Relaxed structures: Fm-3m KCl(100) on Fm-3m LiH(100)

2 cells of KCl(100) on 5 of LiH(100), with [010] along [01-3]; the film is strained by +1.1% and +1.1% in the plane and +0.0% along its normal. The learned potential PET-MAD placed the film on the substrate, for up to three pairs of terminations. DFT then relaxed up to 6 Å on each side of the interface, with the rest of the substrate held and the rest of the film rigid, and the same atoms of each slab alone.

The interface (12 Cl, 45 H, 12 K and 45 Li atoms), relaxed in r2SCAN+rVV10:
114
Lattice="2.822 5.6441 0 -5.6441 2.822 0 0 0 48" pbc="T T F"
H -1.411 1.412 6.853
Li -2.823 2.821 6.916
Li -0.001 2.821 6.916
H -4.233 4.234 6.853
H -1.411 4.234 6.853
H 1.411 4.234 6.853
Li -2.823 5.643 6.916
Li -0.001 5.643 6.916
Li 2.821 5.643 6.916
H -1.411 7.056 6.853
Li -1.413 1.412 8.836
H -5.643 2.823 8.84
H -2.821 2.823 8.84
H 0.001 2.823 8.84
Li -4.235 4.234 8.836
Li -1.413 4.234 8.836
Li 1.409 4.234 8.836
H -2.821 5.645 8.84
H 0.001 5.645 8.84
Li -1.413 7.056 8.836
Li 0 0 10.818
H -1.411 1.411 10.818
Li -2.822 2.822 10.818
Li 0 2.822 10.818
H -4.233 4.233 10.818
H -1.411 4.233 10.818
H 1.411 4.233 10.818
Li -2.822 5.644 10.818
Li 0 5.644 10.818
H -1.411 7.055 10.818
H 0 0 12.814
Li -1.411 1.411 12.814
H -2.822 2.822 12.814
H 0 2.822 12.814
Li -4.233 4.233 12.814
Li -1.411 4.233 12.814
Li 1.411 4.233 12.814
H -2.822 5.644 12.814
H 0 5.644 12.814
Li -1.411 7.055 12.814
Li 0 0 14.809
H -1.411 1.411 14.809
Li -2.822 2.822 14.809
Li 0 2.822 14.809
H -4.233 4.233 14.809
H -1.411 4.233 14.809
H 1.411 4.233 14.809
Li -2.822 5.644 14.809
Li 0 5.644 14.809
H -1.411 7.055 14.809
H 0 0 16.804
Li -1.411 1.411 16.804
H -2.822 2.822 16.804
H 0 2.822 16.804
Li -4.233 4.233 16.804
Li -1.411 4.233 16.804
Li 1.411 4.233 16.804
H -2.822 5.644 16.804
H 0 5.644 16.804
Li -1.411 7.055 16.804
H -1.41 1.411 18.786
Li -2.817 2.817 18.785
Li -0.005 2.827 18.786
H -4.233 4.233 18.777
H -1.411 4.233 18.786
H 1.411 4.233 18.786
Li -2.817 5.649 18.786
Li 0 5.644 18.791
Li 2.817 5.639 18.786
H -1.411 7.055 18.785
Li -4.235 4.235 20.719
Li -1.437 1.395 20.785
H -2.814 2.805 20.752
H -0.005 2.838 20.762
Li -1.38 4.245 20.785
Li 1.396 4.261 20.787
H 0 5.643 20.782
H 2.805 5.638 20.758
H -2.806 5.651 20.756
Li -1.398 7.026 20.782
Li -2.87 2.845 22.646
H -4.227 4.231 22.566
Li 0.052 2.792 22.681
Li -5.614 2.873 22.668
Li -2.844 5.596 22.659
H -1.387 1.448 22.844
H -1.444 4.191 22.839
H -1.45 7.085 22.828
H 1.451 4.205 22.855
Li -0.011 5.648 23.116
Cl -0.086 5.657 25.645
K -1.513 2.842 25.665
Cl -4.343 4.251 25.693
K -2.915 7.065 25.669
Cl -1.517 2.846 28.749
K -4.34 4.255 28.766
K -0.1 5.665 28.758
Cl -2.923 7.074 28.751
K -1.517 2.844 31.864
Cl -4.339 4.255 31.864
Cl -0.106 5.666 31.864
K -2.928 7.077 31.864
Cl -1.517 2.844 34.984
K -4.339 4.255 34.984
K -0.106 5.666 34.984
Cl -2.928 7.077 34.984
K -1.505 2.85 38.106
Cl -4.344 4.251 38.105
Cl -0.111 5.662 38.105
K -2.916 7.083 38.106
Cl -1.517 2.839 41.221
K -4.337 4.252 41.202
K -0.104 5.663 41.202
Cl -2.928 7.072 41.221

The strained slab of Fm-3m KCl(100) alone (12 Cl and 12 K atoms), relaxed in r2SCAN+rVV10:
24
Lattice="2.822 5.6441 0 -5.6441 2.822 0 0 0 28.8" pbc="T T F"
K -1.527 2.836 6.639
Cl -4.342 4.245 6.612
Cl -0.105 5.654 6.613
K -2.923 7.068 6.631
Cl -1.524 2.848 9.723
K -4.343 4.262 9.72
K -0.106 5.673 9.722
Cl -2.932 7.078 9.72
K -1.522 2.845 12.831
Cl -4.344 4.255 12.831
Cl -0.111 5.667 12.831
K -2.933 7.078 12.831
Cl -1.522 2.845 15.951
K -4.344 4.255 15.951
K -0.111 5.667 15.951
Cl -2.933 7.078 15.951
K -1.51 2.851 19.073
Cl -4.349 4.252 19.072
Cl -0.116 5.663 19.072
K -2.921 7.084 19.073
Cl -1.522 2.84 22.188
K -4.343 4.253 22.169
K -0.11 5.664 22.169
Cl -2.933 7.073 22.188
